Relaxed structures from a DFT study of La on Sr's site in SrTiO3 (I4/mcm)

They can include metastable forms, forms that only their symmetry keeps from distorting, and reference structures, such as a clean host or a free molecule. Many lattices were held, and may come from another functional. Learned potentials proposed many of the starting structures, and made any amorphous part.

A supercell with the defect (1 La, 78 O, 25 Sr and 26 Ti atoms, charge +1), relaxed in r2SCAN:
130
Lattice="11.0356 -5.5178 0 8.2767 8.2767 3.913 -2.7588 2.759 11.7386" pbc="T T T"
O 8.366 -2.75 1.926
Sr 11.034 -2.735 1.948
Sr 2.769 0.023 1.949
O 5.426 -0.008 1.927
Sr 8.275 0.016 1.947
O 10.934 -0.008 1.928
O 2.858 2.775 1.93
Sr 5.516 2.778 1.945
O 6.954 -1.32 3.823
O 12.471 -1.324 3.825
O 1.318 1.427 3.793
O 6.832 1.447 3.813
O 12.355 1.434 3.813
O 6.983 4.225 3.837
O 12.468 4.195 3.807
O 6.84 6.946 3.813
O 9.587 -4.215 3.943
Ti 8.274 -2.735 3.908
Ti 5.52 0.024 3.913
Ti 11.038 0.018 3.916
O 4.076 1.317 3.946
Ti 2.761 2.779 3.912
Ti 8.28 2.768 3.904
Ti 13.797 2.778 3.912
Ti 5.509 5.54 3.893
Ti 11.054 5.535 3.906
O 4.189 -1.44 3.957
O 9.716 -1.447 3.955
O 9.589 1.318 3.954
O 15.114 1.315 3.973
O 4.204 4.077 3.974
O 9.703 4.085 3.992
O 15.23 4.078 3.952
O 9.552 6.79 4.01
O 8.18 -2.765 5.842
O 5.614 0.004 5.841
O 11.126 0.004 5.841
O 2.654 2.741 5.838
O 8.163 2.793 5.838
O 13.69 2.764 5.841
O 5.695 5.522 5.839
O 11.124 5.514 5.837
O 8.156 8.211 5.839
Sr 11.035 -2.736 5.864
Sr 2.763 0.019 5.866
Sr 8.278 0.013 5.864
Sr 13.781 0.016 5.862
Sr 5.511 2.768 5.865
Sr 11.04 2.771 5.863
Sr 16.547 2.785 5.855
La 8.275 5.544 5.868
Sr 13.799 5.539 5.862
O 9.596 -1.318 7.727
O 4.194 1.435 7.737
O 15.245 1.443 7.713
O 9.72 1.454 7.729
O 4.082 4.199 7.703
O 9.555 4.236 7.662
O 15.104 4.202 7.728
O 9.695 6.934 7.676
Ti 8.282 -2.738 7.816
Ti 5.514 0.012 7.825
Ti 11.04 0.02 7.828
Ti 2.757 2.774 7.822
Ti 8.271 2.763 7.834
Ti 13.796 2.78 7.821
Ti 5.504 5.534 7.832
Ti 11.05 5.537 7.833
O 6.991 6.798 7.844
Ti 8.277 8.308 7.831
O 6.843 -1.439 7.868
O 1.435 1.32 7.87
O 6.959 1.321 7.866
O 12.481 1.313 7.871
O 1.318 4.079 7.858
O 6.841 4.083 7.851
O 12.335 4.067 7.872
O 2.854 2.771 9.75
O 8.383 2.778 9.748
O 5.419 5.519 9.749
O 10.913 5.515 9.747
O 8.383 8.266 9.747
O 8.391 -2.767 9.76
Sr 2.764 0.019 9.77
O 5.423 -0.01 9.752
Sr 8.275 0.018 9.775
O 10.933 -0.008 9.755
Sr 0.009 2.785 9.765
Sr 5.515 2.776 9.776
Sr 11.039 2.77 9.785
O 13.897 2.757 9.753
Sr 2.755 5.535 9.779
Sr 8.273 5.532 9.786
Sr 13.8 5.536 9.778
Sr 5.515 8.297 9.779
O 1.304 1.445 11.636
O 6.837 1.436 11.629
O 12.355 1.434 11.635
O 1.437 4.198 11.649
O 6.948 4.193 11.646
O 12.467 4.192 11.633
O 12.359 6.95 11.632
O 6.841 6.953 11.635
O 6.954 9.712 11.631
Ti 8.275 -2.725 11.722
O 6.956 -1.326 11.653
Ti 5.512 0.026 11.734
Ti 11.04 0.025 11.741
Ti 2.761 2.788 11.738
Ti 8.274 2.778 11.744
Ti 13.796 2.782 11.728
Ti 5.52 5.541 11.739
Ti 11.032 5.534 11.743
Ti 8.276 8.296 11.741
O 9.718 -1.456 11.8
O 4.072 1.318 11.768
O 9.59 1.314 11.774
O 4.195 4.082 11.782
O 9.711 4.079 11.789
O 15.227 4.083 11.786
O 4.079 6.84 11.778
O 9.598 6.841 11.793
Sr 11.029 2.776 13.687
O 13.689 2.751 13.67
O 5.616 5.53 13.67
Sr 8.279 5.532 13.689
O 11.142 5.511 13.668
Sr 13.796 5.537 13.683
Sr 5.516 8.297 13.679
O 8.158 8.282 13.671
